Relaxed surfaces of Al4SiO8 (C2/m)

Miller indices refer to the conventional cell with roughly a = 11.7 Å, b = 2.9 Å, c = 9.0 Å, beta = 125.5°. A slab's termination, or an adsorbate's site, needn't be the most stable one. Unless it was free, the lattice is the bulk crystal's, which may come from another functional.

A (20-1) slab (8 Al, 16 O and 2 Si atoms), relaxed in r2SCAN:
26
Lattice="2.8538 0 0 1.4269 7.3782 0 0 0 25.9595" pbc="T T F"
O 2.854 3.12 6.942
Al 1.427 2.943 7.77
O 1.427 1.474 8.874
O 1.427 4.32 9.071
O 1.427 6.725 9.216
Al 2.854 5.557 9.287
Si 2.854 0.993 9.879
O 2.854 2.555 10.661
O 1.427 0.458 10.996
Al 1.427 3.648 10.954
O 2.854 5.05 11.104
Al 2.854 6.522 12.149
O 1.427 3.433 12.826
O 1.427 6.48 13.133
Al 2.854 3.391 13.81
O 2.854 4.863 14.856
O 2.854 2.077 14.964
Al 1.427 6.265 15.006
O 2.854 7.358 15.299
Si 1.427 1.542 16.08
O 1.427 3.188 16.744
Al 2.854 4.356 16.673
O 1.427 5.593 16.889
O 2.854 1.061 17.086
Al 1.427 6.97 18.19
O 2.854 6.793 19.018

A (001) slab (16 Al, 32 O and 4 Si atoms), relaxed in r2SCAN with the first 18 atoms held:
52
Lattice="2.8538 0 0 0 11.7795 0 0 0 27.6015" pbc="T T F"
O 0 0.746 11.2
O 1.427 6.636 11.2
O 0 4.832 12.22
O 1.427 10.722 12.22
Si 0 0 12.756
Si 1.427 5.89 12.756
O 1.427 1.058 13.291
O 0 6.948 13.291
O 1.427 5.144 14.311
O 0 11.034 14.311
Al 1.427 1.931 14.816
Al 0 7.821 14.816
O 0 2.905 14.98
O 1.427 8.795 14.98
Al 0 4.738 15.403
Al 1.427 10.627 15.403
O 1.427 0.723 16.144
O 0 6.613 16.144
O 2.442 6.137 6.937
O 1.699 0.687 7.021
O 0.482 8.885 6.954
Al 1.921 7.947 7.243
O 0.962 3.46 7.263
Al 2.36 2.413 7.431
Al 1.053 5.423 7.865
Al 0.199 11.699 8.011
O 1.389 7.27 8.87
O 0.035 1.571 8.96
O 1.514 11.105 9.172
O 2.752 5.083 9.252
Al 2.833 7.097 10.09
Al 1.44 1.317 10.222
O 0.004 8.964 10.475
O 1.426 3.062 10.638
Al 1.434 9.928 10.6
Al 2.851 4.045 10.665
O 1.427 4.613 16.822
O 0 10.504 16.821
Al 0 0.603 17.376
Al 1.427 6.492 17.374
O 0 2.362 17.643
O 1.427 8.253 17.643
Al 1.427 3.322 18.153
Al 0 9.211 18.153
O 1.427 0.416 18.634
O 0 6.306 18.634
O 0 3.909 19.381
O 1.427 9.799 19.381
Si 0 5.414 19.989
Si 1.427 11.304 19.989
O 1.427 5.67 20.772
O 0 11.56 20.772
